Relaxed structures from a DFT study of AlH(CH3)Br adsorbed on Al-terminated Al3Ti(110)

They can include metastable forms and reference structures, such as a clean host or a free molecule. Learned potentials proposed many of the starting structures, and made any amorphous part.

A slab (Al67BrCH4Ti18), relaxed in rev-vdW-DF2 with the first 48 atoms held:
91
Lattice="10.842 0 0 -2.7105 12.9145 0 0 0 25" pbc="T T F"
Al 1.355 2.152 6
Al 4.066 2.152 6
Al 6.776 2.152 6
Al 9.487 2.152 6
Al -1.355 6.457 6
Al 1.355 6.457 6
Al 4.066 6.457 6
Al 6.776 6.457 6
Al -1.355 10.762 6
Al 1.355 10.762 6
Al 4.066 10.762 6
Al 6.776 10.762 6
Al 0 0 7.355
Ti 2.711 0 7.355
Al 5.421 0 7.355
Ti 8.132 0 7.355
Ti 0 4.305 7.355
Al 2.71 4.305 7.355
Ti 5.421 4.305 7.355
Al 8.132 4.305 7.355
Al 0 8.61 7.355
Ti 2.711 8.61 7.355
Al 5.421 8.61 7.355
Ti 8.131 8.61 7.355
Al 1.355 2.152 8.71
Al 4.066 2.152 8.71
Al 6.776 2.152 8.71
Al 9.487 2.152 8.71
Al -1.355 6.457 8.71
Al 1.355 6.457 8.71
Al 4.066 6.457 8.71
Al 6.776 6.457 8.71
Al -1.355 10.762 8.71
Al 1.355 10.762 8.71
Al 4.066 10.762 8.71
Al 6.776 10.762 8.71
Ti 0 0 10.066
Al 2.711 0 10.066
Ti 5.421 0 10.066
Al 8.132 0 10.066
Al 0 4.305 10.066
Ti 2.71 4.305 10.066
Al 5.421 4.305 10.066
Ti 8.132 4.305 10.066
Ti 0 8.61 10.066
Al 2.711 8.61 10.066
Ti 5.421 8.61 10.066
Al 8.131 8.61 10.066
Al 4.069 2.15 11.411
Al 1.359 2.151 11.412
Al 6.78 2.157 11.408
Al 9.491 2.155 11.412
Al 1.354 6.46 11.375
Al 4.064 6.453 11.411
Al 6.774 6.456 11.39
Al 9.482 6.465 11.419
Al -1.363 10.751 11.44
Al 1.352 10.763 11.387
Al 4.061 10.766 11.403
Al 6.77 10.761 11.369
Ti 8.129 0.006 12.777
Ti 0.008 4.32 12.78
Ti 5.422 4.306 12.782
Ti 2.702 8.611 12.771
Ti 8.099 8.604 12.769
Ti 0.007 12.9 12.791
Al -0.014 8.617 12.933
Al 5.389 8.607 12.92
Al 5.424 0.014 12.961
Al 2.718 4.287 12.963
Al 8.137 4.34 12.998
Al -2.706 12.896 13.016
Al 1.383 6.449 14.01
Al 6.744 6.482 14.014
Al 1.381 10.764 14.03
Al 6.731 10.767 13.975
Al 4.063 2.147 14.068
Al 1.352 2.154 14.068
Al 6.782 2.156 14.062
Al 9.494 2.17 14.065
Al 4.065 6.459 14.066
Al 4.059 10.759 14.053
Al -1.34 6.48 14.162
Al -1.327 10.754 14.208
Al 8.214 8.808 15.549
H -1.429 10.162 15.838
Br -1.17 6.989 16.644
H 6.016 8.501 16.884
C 6.909 9.136 17.002
H 6.567 10.184 17.024
H 7.359 8.913 17.982

A slab (Al67BrCH4Ti18), relaxed in rev-vdW-DF2 with the first 48 atoms held:
91
Lattice="10.842 0 0 -2.7105 12.9145 0 0 0 25" pbc="T T F"
Al 1.355 2.152 6
Al 4.066 2.152 6
Al 6.776 2.152 6
Al 9.487 2.152 6
Al -1.355 6.457 6
Al 1.355 6.457 6
Al 4.066 6.457 6
Al 6.776 6.457 6
Al -1.355 10.762 6
Al 1.355 10.762 6
Al 4.066 10.762 6
Al 6.776 10.762 6
Al 0 0 7.355
Ti 2.711 0 7.355
Al 5.421 0 7.355
Ti 8.132 0 7.355
Ti 0 4.305 7.355
Al 2.71 4.305 7.355
Ti 5.421 4.305 7.355
Al 8.132 4.305 7.355
Al 0 8.61 7.355
Ti 2.711 8.61 7.355
Al 5.421 8.61 7.355
Ti 8.131 8.61 7.355
Al 1.355 2.152 8.71
Al 4.066 2.152 8.71
Al 6.776 2.152 8.71
Al 9.487 2.152 8.71
Al -1.355 6.457 8.71
Al 1.355 6.457 8.71
Al 4.066 6.457 8.71
Al 6.776 6.457 8.71
Al -1.355 10.762 8.71
Al 1.355 10.762 8.71
Al 4.066 10.762 8.71
Al 6.776 10.762 8.71
Ti 0 0 10.066
Al 2.711 0 10.066
Ti 5.421 0 10.066
Al 8.132 0 10.066
Al 0 4.305 10.066
Ti 2.71 4.305 10.066
Al 5.421 4.305 10.066
Ti 8.132 4.305 10.066
Ti 0 8.61 10.066
Al 2.711 8.61 10.066
Ti 5.421 8.61 10.066
Al 8.131 8.61 10.066
Al 6.773 2.148 11.408
Al 1.352 2.154 11.412
Al 4.061 2.15 11.412
Al 9.484 2.155 11.411
Al -1.352 6.456 11.387
Al 1.363 6.469 11.44
Al 4.072 6.458 11.369
Al 6.781 6.454 11.402
Al -1.354 10.759 11.375
Al 1.359 10.755 11.419
Al 4.068 10.763 11.39
Al 6.778 10.766 11.411
Ti 8.13 -0.001 12.782
Ti -0.007 4.32 12.791
Ti 5.423 4.299 12.777
Ti 2.743 8.614 12.77
Ti 8.14 8.608 12.771
Ti -0.008 12.899 12.78
Al 0.014 8.602 12.932
Al 5.452 8.612 12.92
Al 10.835 0.017 12.963
Al 2.706 4.323 13.015
Al 8.128 4.291 12.961
Al 2.705 12.879 12.999
Al 4.11 6.453 13.975
Al 9.46 6.455 14.03
Al 4.098 10.737 14.015
Al -1.383 10.77 14.01
Al 4.058 2.135 14.065
Al 6.77 2.149 14.062
Al 1.358 2.15 14.068
Al 9.489 2.158 14.068
Al 6.783 6.46 14.053
Al 6.777 10.76 14.066
Al 1.326 6.464 14.207
Al 1.34 10.739 14.161
Al 2.625 8.409 15.55
H 1.426 7.054 15.837
Br 1.169 10.229 16.644
H 4.806 8.735 16.91
H 4.291 7.038 17.011
C 3.926 8.079 17.007
H 3.463 8.271 17.987

A slab (Al67BrCH4Ti18), relaxed in rev-vdW-DF2 with the first 48 atoms held:
91
Lattice="10.842 0 0 -2.7105 12.9145 0 0 0 25" pbc="T T F"
Al 1.355 2.152 6
Al 4.066 2.152 6
Al 6.776 2.152 6
Al 9.487 2.152 6
Al -1.355 6.457 6
Al 1.355 6.457 6
Al 4.066 6.457 6
Al 6.776 6.457 6
Al -1.355 10.762 6
Al 1.355 10.762 6
Al 4.066 10.762 6
Al 6.776 10.762 6
Al 0 0 7.355
Ti 2.711 0 7.355
Al 5.421 0 7.355
Ti 8.132 0 7.355
Ti 0 4.305 7.355
Al 2.71 4.305 7.355
Ti 5.421 4.305 7.355
Al 8.132 4.305 7.355
Al 0 8.61 7.355
Ti 2.711 8.61 7.355
Al 5.421 8.61 7.355
Ti 8.131 8.61 7.355
Al 1.355 2.152 8.71
Al 4.066 2.152 8.71
Al 6.776 2.152 8.71
Al 9.487 2.152 8.71
Al -1.355 6.457 8.71
Al 1.355 6.457 8.71
Al 4.066 6.457 8.71
Al 6.776 6.457 8.71
Al -1.355 10.762 8.71
Al 1.355 10.762 8.71
Al 4.066 10.762 8.71
Al 6.776 10.762 8.71
Ti 0 0 10.066
Al 2.711 0 10.066
Ti 5.421 0 10.066
Al 8.132 0 10.066
Al 0 4.305 10.066
Ti 2.71 4.305 10.066
Al 5.421 4.305 10.066
Ti 8.132 4.305 10.066
Ti 0 8.61 10.066
Al 2.711 8.61 10.066
Ti 5.421 8.61 10.066
Al 8.131 8.61 10.066
Al 1.357 2.152 11.411
Al 4.067 2.152 11.402
Al 6.774 2.152 11.383
Al 9.485 2.153 11.405
Al 6.777 6.445 11.416
Al -1.351 6.46 11.38
Al 1.354 6.458 11.374
Al 4.065 6.451 11.407
Al -1.358 10.767 11.409
Al 1.356 10.767 11.409
Al 4.065 10.761 11.411
Al 6.777 10.76 11.409
Ti 2.708 0.007 12.789
Ti 8.131 0 12.788
Ti -0.003 4.308 12.77
Ti 5.42 4.311 12.793
Ti 2.702 8.603 12.768
Ti 8.14 8.609 12.77
Al 2.7 4.324 12.931
Al 8.138 4.34 12.942
Al 0.001 8.64 12.947
Al 5.416 0.002 12.981
Al 5.413 8.565 13.01
Al 8.13 12.913 12.972
Al 4.051 2.177 14.037
Al 6.787 2.157 14.006
Al -1.316 6.474 14.018
Al 1.331 6.469 14.007
Al 1.353 2.161 14.067
Al 9.49 2.157 14.056
Al 4.018 6.444 14.141
Al 4.061 10.748 14.064
Al -1.361 10.757 14.065
Al 1.361 10.756 14.066
Al 6.773 10.753 14.06
Al 6.845 6.512 14.151
Al 5.734 4.57 15.574
H 6.811 6.02 15.792
Br 3.888 6.003 16.643
H 7.248 2.943 16.941
C 6.303 3.481 17.122
H 5.534 2.73 17.369
H 6.446 4.124 18.004
